Relaxed structures from a DFT study of the reaction H* + H* → H2(g) (recombinative desorption) at the two atoms of one dimer (Si-H and Si-H) on otherwise clean Si(001)-2×1, with one C atom just under the site

They can include metastable forms and reference structures, such as a clean host or a free molecule. Learned potentials proposed many of the starting structures, and made any amorphous part.

A slab (CH34Si111), relaxed in r2SCAN+rVV10 with the first 64 atoms held:
146
Lattice="15.3748 0 0 0 15.3748 0 0 0 22.5" pbc="T T F"
H 1.922 0.789 6
H 5.766 0.789 6
H 9.609 0.789 6
H 13.453 0.789 6
H 1.922 3.055 6
H 5.766 3.055 6
H 9.609 3.055 6
H 13.453 3.055 6
H 1.922 4.633 6
H 5.766 4.633 6
H 9.609 4.633 6
H 13.453 4.633 6
H 1.922 6.899 6
H 5.766 6.899 6
H 9.609 6.899 6
H 13.453 6.899 6
H 1.922 8.476 6
H 5.766 8.476 6
H 9.609 8.476 6
H 13.453 8.476 6
H 1.922 10.742 6
H 5.766 10.742 6
H 9.609 10.742 6
H 13.453 10.742 6
H 1.922 12.32 6
H 5.766 12.32 6
H 9.609 12.32 6
H 13.453 12.32 6
H 1.922 14.586 6
H 5.766 14.586 6
H 9.609 14.586 6
H 13.453 14.586 6
Si 1.922 1.922 6.968
Si 5.766 1.922 6.968
Si 9.609 1.922 6.968
Si 13.453 1.922 6.968
Si 1.922 5.766 6.968
Si 5.766 5.766 6.968
Si 9.609 5.766 6.968
Si 13.453 5.766 6.968
Si 1.922 9.609 6.968
Si 5.766 9.609 6.968
Si 9.609 9.609 6.968
Si 13.453 9.609 6.968
Si 1.922 13.453 6.968
Si 5.766 13.453 6.968
Si 9.609 13.453 6.968
Si 13.453 13.453 6.968
Si 0 1.922 8.327
Si 3.844 1.922 8.327
Si 7.687 1.922 8.327
Si 11.531 1.922 8.327
Si 0 5.766 8.327
Si 3.844 5.766 8.327
Si 7.687 5.766 8.327
Si 11.531 5.766 8.327
Si 0 9.609 8.327
Si 3.844 9.609 8.327
Si 7.687 9.609 8.327
Si 11.531 9.609 8.327
Si 0 13.453 8.327
Si 3.844 13.453 8.327
Si 7.687 13.453 8.327
Si 11.531 13.453 8.327
Si 11.535 0.002 9.694
Si 15.294 0.001 9.688
Si 0.002 3.847 9.69
Si 7.678 3.835 9.665
Si 3.931 3.855 9.687
Si 11.597 3.853 9.689
Si 3.887 7.672 9.699
Si 7.627 7.696 9.657
Si 11.555 7.68 9.688
Si 15.328 7.685 9.684
Si 3.892 11.534 9.675
Si 7.666 11.535 9.681
Si 11.58 11.53 9.694
Si 15.338 11.53 9.693
Si 3.846 15.371 9.679
Si 7.617 15.372 9.677
Si 9.56 0.006 10.949
Si 1.982 3.849 10.947
Si 9.624 3.867 10.936
Si 1.913 7.671 10.946
Si 9.564 7.702 10.917
Si 1.939 11.528 10.936
Si 1.877 15.37 10.938
Si 9.62 11.544 10.957
Si 13.494 3.845 11.137
Si 5.835 3.859 11.143
Si 13.439 7.69 11.138
Si 5.781 11.543 11.118
Si 5.724 15.358 11.123
Si 13.407 0.009 11.164
Si 5.792 7.655 11.154
Si 13.46 11.52 11.167
Si 1.916 1.919 12.26
Si 9.574 1.944 12.256
Si 2.038 5.761 12.296
Si 9.518 5.794 12.255
Si 1.919 9.603 12.256
Si 9.611 9.611 12.251
Si 1.906 13.448 12.267
Si 9.585 13.467 12.288
Si 5.736 1.911 12.5
Si 13.479 5.766 12.529
Si 5.74 9.615 12.494
Si 5.753 13.449 12.548
Si 13.432 1.946 12.575
Si 6.117 5.751 12.596
Si 13.424 9.588 12.582
Si 13.432 13.454 12.569
C 7.929 5.745 13.473
Si 11.392 5.715 13.704
Si 7.747 9.441 13.721
Si 0.11 1.829 13.809
Si 7.73 1.906 13.758
Si 3.737 2.016 13.785
Si 11.366 2.069 13.803
Si 3.951 5.655 13.821
Si 0.161 5.871 13.796
Si 0.112 9.486 13.799
Si 11.355 9.616 13.815
Si 3.738 9.711 13.773
Si 3.725 13.332 13.797
Si 11.396 13.359 13.826
Si 0.095 13.557 13.812
Si 7.772 13.555 13.819
Si 8.573 4.077 14.205
Si 10.504 0.028 14.537
Si 1.041 3.851 14.535
Si 2.94 7.649 14.516
Si 0.988 11.522 14.53
Si 2.852 15.365 14.532
Si 8.325 7.287 14.628
Si 8.655 11.47 14.551
Si 10.713 7.603 14.902
Si 10.716 3.954 15.13
Si 8.281 0.071 15.226
Si 3.279 3.841 15.244
Si 10.864 11.49 15.203
Si 0.629 0.005 15.26
Si 0.709 7.676 15.253
Si 3.215 11.514 15.253
H 7.635 7.084 15.934
H 11.049 7.566 16.355

A slab (CH32Si111), relaxed in r2SCAN+rVV10 with the first 64 atoms held:
144
Lattice="15.3748 0 0 0 15.3748 0 0 0 22.5" pbc="T T F"
H 1.922 0.789 6
H 5.766 0.789 6
H 9.609 0.789 6
H 13.453 0.789 6
H 1.922 3.055 6
H 5.766 3.055 6
H 9.609 3.055 6
H 13.453 3.055 6
H 1.922 4.633 6
H 5.766 4.633 6
H 9.609 4.633 6
H 13.453 4.633 6
H 1.922 6.899 6
H 5.766 6.899 6
H 9.609 6.899 6
H 13.453 6.899 6
H 1.922 8.476 6
H 5.766 8.476 6
H 9.609 8.476 6
H 13.453 8.476 6
H 1.922 10.742 6
H 5.766 10.742 6
H 9.609 10.742 6
H 13.453 10.742 6
H 1.922 12.32 6
H 5.766 12.32 6
H 9.609 12.32 6
H 13.453 12.32 6
H 1.922 14.586 6
H 5.766 14.586 6
H 9.609 14.586 6
H 13.453 14.586 6
Si 1.922 1.922 6.968
Si 5.766 1.922 6.968
Si 9.609 1.922 6.968
Si 13.453 1.922 6.968
Si 1.922 5.766 6.968
Si 5.766 5.766 6.968
Si 9.609 5.766 6.968
Si 13.453 5.766 6.968
Si 1.922 9.609 6.968
Si 5.766 9.609 6.968
Si 9.609 9.609 6.968
Si 13.453 9.609 6.968
Si 1.922 13.453 6.968
Si 5.766 13.453 6.968
Si 9.609 13.453 6.968
Si 13.453 13.453 6.968
Si 0 1.922 8.327
Si 3.844 1.922 8.327
Si 7.687 1.922 8.327
Si 11.531 1.922 8.327
Si 0 5.766 8.327
Si 3.844 5.766 8.327
Si 7.687 5.766 8.327
Si 11.531 5.766 8.327
Si 0 9.609 8.327
Si 3.844 9.609 8.327
Si 7.687 9.609 8.327
Si 11.531 9.609 8.327
Si 0 13.453 8.327
Si 3.844 13.453 8.327
Si 7.687 13.453 8.327
Si 11.531 13.453 8.327
Si 11.532 0.001 9.695
Si 15.296 0.001 9.685
Si 0.001 3.847 9.69
Si 7.669 3.833 9.659
Si 3.929 3.854 9.686
Si 11.596 3.85 9.689
Si 3.89 7.673 9.698
Si 7.644 7.695 9.667
Si 11.562 7.682 9.689
Si 15.333 7.685 9.683
Si 3.886 11.537 9.673
Si 7.66 11.537 9.677
Si 11.572 11.53 9.697
Si 15.333 11.529 9.693
Si 3.846 15.371 9.68
Si 7.615 15.372 9.677
Si 1.981 3.849 10.947
Si 9.615 3.818 10.925
Si 1.917 7.673 10.946
Si 9.584 7.698 10.94
Si 1.933 11.529 10.935
Si 1.877 15.372 10.938
Si 9.607 11.555 10.96
Si 9.556 15.37 10.951
Si 13.494 3.844 11.139
Si 5.833 3.859 11.142
Si 13.448 7.691 11.137
Si 5.775 11.554 11.112
Si 5.724 15.363 11.124
Si 13.411 0.008 11.156
Si 5.799 7.658 11.151
Si 13.454 11.518 11.17
Si 9.593 5.75 12.239
Si 1.915 1.919 12.261
Si 9.568 1.92 12.263
Si 2.045 5.762 12.294
Si 1.912 9.605 12.256
Si 9.607 9.621 12.266
Si 1.903 13.449 12.266
Si 9.578 13.467 12.297
Si 5.739 1.915 12.504
Si 13.492 5.768 12.529
Si 5.72 9.626 12.478
Si 13.438 1.94 12.567
Si 6.118 5.753 12.588
Si 13.419 9.584 12.585
Si 5.752 13.456 12.552
Si 13.434 13.457 12.563
C 7.935 5.738 13.457
Si 11.427 5.732 13.727
Si 7.71 9.535 13.73
Si 0.11 1.828 13.81
Si 7.729 1.917 13.77
Si 3.738 2.017 13.785
Si 11.375 2.047 13.786
Si 3.955 5.657 13.819
Si 0.172 5.872 13.794
Si 0.108 9.486 13.802
Si 11.355 9.575 13.827
Si 3.73 9.719 13.772
Si 3.721 13.335 13.796
Si 11.401 13.367 13.82
Si 0.092 13.559 13.81
Si 7.762 13.594 13.836
Si 8.648 7.393 14.137
Si 8.599 4.074 14.18
Si 10.499 0.025 14.528
Si 1.04 3.85 14.536
Si 2.945 7.653 14.512
Si 0.982 11.524 14.53
Si 8.677 11.539 14.537
Si 2.848 15.369 14.532
Si 10.767 7.59 14.998
Si 10.735 3.935 15.096
Si 8.279 0.095 15.248
Si 3.279 3.843 15.238
Si 10.881 11.488 15.176
Si 0.626 0.004 15.26
Si 0.716 7.677 15.251
Si 3.21 11.52 15.255

A slab (CH34Si111), relaxed in r2SCAN+rVV10 with the first 64 atoms held:
146
Lattice="15.3748 0 0 0 15.3748 0 0 0 22.5" pbc="T T F"
H 1.922 0.789 6
H 5.766 0.789 6
H 9.609 0.789 6
H 13.453 0.789 6
H 1.922 3.055 6
H 5.766 3.055 6
H 9.609 3.055 6
H 13.453 3.055 6
H 1.922 4.633 6
H 5.766 4.633 6
H 9.609 4.633 6
H 13.453 4.633 6
H 1.922 6.899 6
H 5.766 6.899 6
H 9.609 6.899 6
H 13.453 6.899 6
H 1.922 8.476 6
H 5.766 8.476 6
H 9.609 8.476 6
H 13.453 8.476 6
H 1.922 10.742 6
H 5.766 10.742 6
H 9.609 10.742 6
H 13.453 10.742 6
H 1.922 12.32 6
H 5.766 12.32 6
H 9.609 12.32 6
H 13.453 12.32 6
H 1.922 14.586 6
H 5.766 14.586 6
H 9.609 14.586 6
H 13.453 14.586 6
Si 1.922 1.922 6.968
Si 5.766 1.922 6.968
Si 9.609 1.922 6.968
Si 13.453 1.922 6.968
Si 1.922 5.766 6.968
Si 5.766 5.766 6.968
Si 9.609 5.766 6.968
Si 13.453 5.766 6.968
Si 1.922 9.609 6.968
Si 5.766 9.609 6.968
Si 9.609 9.609 6.968
Si 13.453 9.609 6.968
Si 1.922 13.453 6.968
Si 5.766 13.453 6.968
Si 9.609 13.453 6.968
Si 13.453 13.453 6.968
Si 0 1.922 8.327
Si 3.844 1.922 8.327
Si 7.687 1.922 8.327
Si 11.531 1.922 8.327
Si 0 5.766 8.327
Si 3.844 5.766 8.327
Si 7.687 5.766 8.327
Si 11.531 5.766 8.327
Si 0 9.609 8.327
Si 3.844 9.609 8.327
Si 7.687 9.609 8.327
Si 11.531 9.609 8.327
Si 0 13.453 8.327
Si 3.844 13.453 8.327
Si 7.687 13.453 8.327
Si 11.531 13.453 8.327
Si 3.896 -0.001 9.674
Si 7.671 0 9.681
Si 11.595 0.001 9.683
Si 15.346 0.001 9.691
Si 7.626 3.835 9.667
Si 15.326 3.844 9.682
Si 3.883 3.858 9.698
Si 11.532 3.852 9.701
Si 0.001 7.685 9.688
Si 3.924 7.677 9.685
Si 7.668 7.693 9.663
Si 11.581 7.674 9.69
Si 3.853 11.536 9.679
Si 7.629 11.533 9.683
Si 11.544 11.531 9.689
Si 15.301 11.531 9.686
Si 1.945 0.004 10.938
Si 1.909 3.86 10.945
Si 9.61 7.638 10.939
Si 1.977 7.684 10.948
Si 1.884 11.538 10.937
Si 9.641 15.359 10.936
Si 9.547 3.836 10.962
Si 9.581 11.517 10.955
Si 5.784 -0.001 11.118
Si 13.432 3.831 11.127
Si 5.822 7.677 11.141
Si 13.486 7.689 11.124
Si 5.731 11.55 11.123
Si 13.469 0.005 11.161
Si 5.781 3.878 11.158
Si 13.415 11.527 11.155
Si 9.561 9.573 12.234
Si 1.917 1.929 12.257
Si 9.587 1.895 12.272
Si 9.386 5.737 12.314
Si 2.027 5.77 12.295
Si 1.917 9.616 12.261
Si 9.603 13.445 12.272
Si 1.909 13.459 12.267
Si 5.739 1.921 12.503
Si 13.491 5.761 12.504
Si 5.746 9.626 12.499
Si 5.752 13.468 12.538
Si 13.438 1.936 12.578
Si 6.085 5.788 12.599
Si 13.443 9.588 12.558
Si 13.434 13.452 12.569
C 7.851 5.812 13.497
Si 11.403 5.781 13.672
Si 7.758 9.576 13.728
Si 3.734 1.826 13.777
Si 11.392 1.807 13.838
Si 0.115 2.038 13.805
Si 7.724 2.143 13.766
Si 0.155 5.655 13.8
Si 3.932 5.876 13.821
Si 3.743 9.52 13.78
Si 11.371 9.516 13.765
Si 0.11 9.706 13.805
Si 0.097 13.345 13.811
Si 7.783 13.413 13.783
Si 3.729 13.576 13.797
Si 11.398 13.571 13.824
Si 0.988 0.001 14.536
Si 2.929 3.884 14.523
Si 10.432 3.854 14.456
Si 1.027 7.682 14.531
Si 2.854 11.542 14.529
Si 10.486 11.537 14.522
Si 8.641 0.133 14.559
Si 8.193 7.382 14.615
Si 8.132 4.283 14.798
Si 10.588 7.585 14.92
Si 8.275 11.478 15.134
Si 3.262 7.695 15.231
Si 3.215 0.019 15.252
Si 10.872 0.01 15.295
Si 0.695 3.851 15.259
Si 0.63 11.526 15.262
H 7.558 7.163 15.947
H 10.999 7.564 16.352

A slab (CH34Si111), relaxed in r2SCAN+rVV10 with the first 64 atoms held:
146
Lattice="15.3748 0 0 0 15.3748 0 0 0 22.5" pbc="T T F"
H 1.922 0.789 6
H 5.766 0.789 6
H 9.609 0.789 6
H 13.453 0.789 6
H 1.922 3.055 6
H 5.766 3.055 6
H 9.609 3.055 6
H 13.453 3.055 6
H 1.922 4.633 6
H 5.766 4.633 6
H 9.609 4.633 6
H 13.453 4.633 6
H 1.922 6.899 6
H 5.766 6.899 6
H 9.609 6.899 6
H 13.453 6.899 6
H 1.922 8.476 6
H 5.766 8.476 6
H 9.609 8.476 6
H 13.453 8.476 6
H 1.922 10.742 6
H 5.766 10.742 6
H 9.609 10.742 6
H 13.453 10.742 6
H 1.922 12.32 6
H 5.766 12.32 6
H 9.609 12.32 6
H 13.453 12.32 6
H 1.922 14.586 6
H 5.766 14.586 6
H 9.609 14.586 6
H 13.453 14.586 6
Si 1.922 1.922 6.968
Si 5.766 1.922 6.968
Si 9.609 1.922 6.968
Si 13.453 1.922 6.968
Si 1.922 5.766 6.968
Si 5.766 5.766 6.968
Si 9.609 5.766 6.968
Si 13.453 5.766 6.968
Si 1.922 9.609 6.968
Si 5.766 9.609 6.968
Si 9.609 9.609 6.968
Si 13.453 9.609 6.968
Si 1.922 13.453 6.968
Si 5.766 13.453 6.968
Si 9.609 13.453 6.968
Si 13.453 13.453 6.968
Si 0 1.922 8.327
Si 3.844 1.922 8.327
Si 7.687 1.922 8.327
Si 11.531 1.922 8.327
Si 0 5.766 8.327
Si 3.844 5.766 8.327
Si 7.687 5.766 8.327
Si 11.531 5.766 8.327
Si 0 9.609 8.327
Si 3.844 9.609 8.327
Si 7.687 9.609 8.327
Si 11.531 9.609 8.327
Si 0 13.453 8.327
Si 3.844 13.453 8.327
Si 7.687 13.453 8.327
Si 11.531 13.453 8.327
Si 11.572 0.002 9.696
Si 15.33 0.003 9.695
Si 7.65 3.838 9.672
Si 15.335 3.845 9.681
Si 3.89 3.857 9.699
Si 11.562 3.851 9.689
Si -0.001 7.683 9.692
Si 3.927 7.675 9.687
Si 7.655 7.699 9.651
Si 11.589 7.677 9.687
Si 3.854 11.533 9.683
Si 7.625 11.532 9.683
Si 11.538 11.531 9.693
Si 15.303 11.531 9.683
Si 3.884 15.369 9.673
Si 7.659 15.37 9.677
Si 1.932 0.002 10.936
Si 1.917 3.858 10.946
Si 1.979 7.682 10.948
Si 9.599 7.708 10.904
Si 1.883 11.534 10.937
Si 9.591 3.866 10.952
Si 9.57 11.535 10.96
Si 9.608 15.367 10.957
Si 13.45 3.836 11.13
Si 5.828 7.667 11.146
Si 13.486 7.682 11.136
Si 5.733 11.533 11.132
Si 13.417 11.528 11.149
Si 5.773 15.348 11.112
Si 13.449 0.017 11.175
Si 5.799 3.867 11.151
Si 9.561 9.6 12.244
Si 1.908 1.926 12.258
Si 9.614 1.929 12.264
Si 2.04 5.768 12.295
Si 9.519 5.811 12.25
Si 1.922 9.613 12.262
Si 1.903 13.456 12.265
Si 9.583 13.453 12.299
Si 5.717 1.899 12.481
Si 13.485 5.755 12.524
Si 5.757 9.607 12.515
Si 13.409 1.954 12.592
Si 6.117 5.768 12.592
Si 13.452 9.596 12.551
Si 5.75 13.447 12.553
Si 13.433 13.449 12.565
C 7.925 5.781 13.468
Si 7.711 1.99 13.729
Si 11.4 5.739 13.697
Si 7.771 9.517 13.748
Si 3.726 1.81 13.775
Si 0.101 2.044 13.801
Si 11.343 1.979 13.844
Si 0.163 5.652 13.795
Si 3.952 5.869 13.819
Si 3.747 9.509 13.786
Si 11.387 9.541 13.755
Si 0.115 9.703 13.806
Si 0.093 13.341 13.81
Si 7.764 13.313 13.836
Si 3.718 13.566 13.796
Si 11.403 13.557 13.828
Si 8.628 4.13 14.162
Si 0.972 0.005 14.53
Si 2.939 3.876 14.515
Si 1.034 7.676 14.531
Si 2.849 11.529 14.532
Si 10.476 11.531 14.534
Si 8.28 7.334 14.624
Si 8.69 15.368 14.556
Si 10.671 7.6 14.908
Si 10.742 3.948 15.072
Si 10.896 0.058 15.192
Si 3.271 7.684 15.236
Si 8.266 11.398 15.191
Si 3.199 0.008 15.253
Si 0.709 3.85 15.254
Si 0.625 11.522 15.266
H 7.636 7.085 15.946
H 11.048 7.609 16.35

A slab (CH32Si111), relaxed in r2SCAN+rVV10 with the first 64 atoms held:
144
Lattice="15.3748 0 0 0 15.3748 0 0 0 22.5" pbc="T T F"
H 1.922 0.789 6
H 5.766 0.789 6
H 9.609 0.789 6
H 13.453 0.789 6
H 1.922 3.055 6
H 5.766 3.055 6
H 9.609 3.055 6
H 13.453 3.055 6
H 1.922 4.633 6
H 5.766 4.633 6
H 9.609 4.633 6
H 13.453 4.633 6
H 1.922 6.899 6
H 5.766 6.899 6
H 9.609 6.899 6
H 13.453 6.899 6
H 1.922 8.476 6
H 5.766 8.476 6
H 9.609 8.476 6
H 13.453 8.476 6
H 1.922 10.742 6
H 5.766 10.742 6
H 9.609 10.742 6
H 13.453 10.742 6
H 1.922 12.32 6
H 5.766 12.32 6
H 9.609 12.32 6
H 13.453 12.32 6
H 1.922 14.586 6
H 5.766 14.586 6
H 9.609 14.586 6
H 13.453 14.586 6
Si 1.922 1.922 6.968
Si 5.766 1.922 6.968
Si 9.609 1.922 6.968
Si 13.453 1.922 6.968
Si 1.922 5.766 6.968
Si 5.766 5.766 6.968
Si 9.609 5.766 6.968
Si 13.453 5.766 6.968
Si 1.922 9.609 6.968
Si 5.766 9.609 6.968
Si 9.609 9.609 6.968
Si 13.453 9.609 6.968
Si 1.922 13.453 6.968
Si 5.766 13.453 6.968
Si 9.609 13.453 6.968
Si 13.453 13.453 6.968
Si 0 1.922 8.327
Si 3.844 1.922 8.327
Si 7.687 1.922 8.327
Si 11.531 1.922 8.327
Si 0 5.766 8.327
Si 3.844 5.766 8.327
Si 7.687 5.766 8.327
Si 11.531 5.766 8.327
Si 0 9.609 8.327
Si 3.844 9.609 8.327
Si 7.687 9.609 8.327
Si 11.531 9.609 8.327
Si 0 13.453 8.327
Si 3.844 13.453 8.327
Si 7.687 13.453 8.327
Si 11.531 13.453 8.327
Si 11.572 0.001 9.697
Si 15.333 0.002 9.693
Si 7.644 3.837 9.667
Si 11.562 3.849 9.689
Si 15.332 3.846 9.683
Si 3.89 3.858 9.698
Si 0.001 7.684 9.69
Si 3.928 7.676 9.686
Si 7.669 7.698 9.659
Si 11.595 7.68 9.69
Si 3.846 11.534 9.681
Si 7.615 11.534 9.677
Si 11.532 11.529 9.695
Si 15.296 11.53 9.685
Si 3.886 15.369 9.672
Si 7.66 15.369 9.677
Si 1.934 0.002 10.935
Si 9.584 3.833 10.941
Si 1.917 3.859 10.946
Si 1.981 7.683 10.946
Si 9.614 7.713 10.925
Si 1.877 11.535 10.939
Si 9.556 11.537 10.952
Si 9.608 15.352 10.96
Si 13.448 3.84 11.137
Si 5.832 7.671 11.142
Si 13.493 7.687 11.139
Si 5.724 11.542 11.124
Si 5.775 15.35 11.112
Si 13.454 0.012 11.169
Si 5.798 3.871 11.151
Si 13.411 11.523 11.156
Si 9.593 5.78 12.24
Si 1.913 1.926 12.256
Si 9.607 1.911 12.266
Si 2.045 5.77 12.293
Si 1.917 9.612 12.262
Si 9.567 9.612 12.264
Si 9.579 13.441 12.296
Si 1.905 13.458 12.265
Si 5.722 1.903 12.479
Si 13.493 5.763 12.529
Si 5.738 9.615 12.503
Si 13.419 1.947 12.584
Si 6.116 5.777 12.588
Si 13.439 9.591 12.566
Si 5.752 13.449 12.552
Si 13.433 13.449 12.563
C 7.933 5.793 13.456
Si 7.711 1.997 13.731
Si 11.428 5.799 13.725
Si 3.731 1.812 13.772
Si 0.107 2.044 13.801
Si 11.355 1.956 13.827
Si 0.172 5.656 13.795
Si 3.954 5.875 13.819
Si 3.739 9.512 13.786
Si 11.376 9.487 13.784
Si 7.727 9.614 13.77
Si 0.111 9.698 13.81
Si 0.093 13.345 13.81
Si 7.764 13.314 13.835
Si 11.401 13.542 13.82
Si 3.721 13.569 13.796
Si 8.646 4.138 14.137
Si 8.594 7.457 14.18
Si 0.983 0.006 14.528
Si 2.945 3.878 14.512
Si 1.044 7.678 14.535
Si 2.852 11.535 14.534
Si 10.501 11.509 14.528
Si 8.682 15.368 14.537
Si 10.766 3.942 14.995
Si 10.732 7.598 15.088
Si 10.885 0.045 15.181
Si 3.283 7.688 15.244
Si 8.281 11.437 15.244
Si 3.21 0.011 15.254
Si 0.716 3.851 15.251
Si 0.629 11.524 15.257
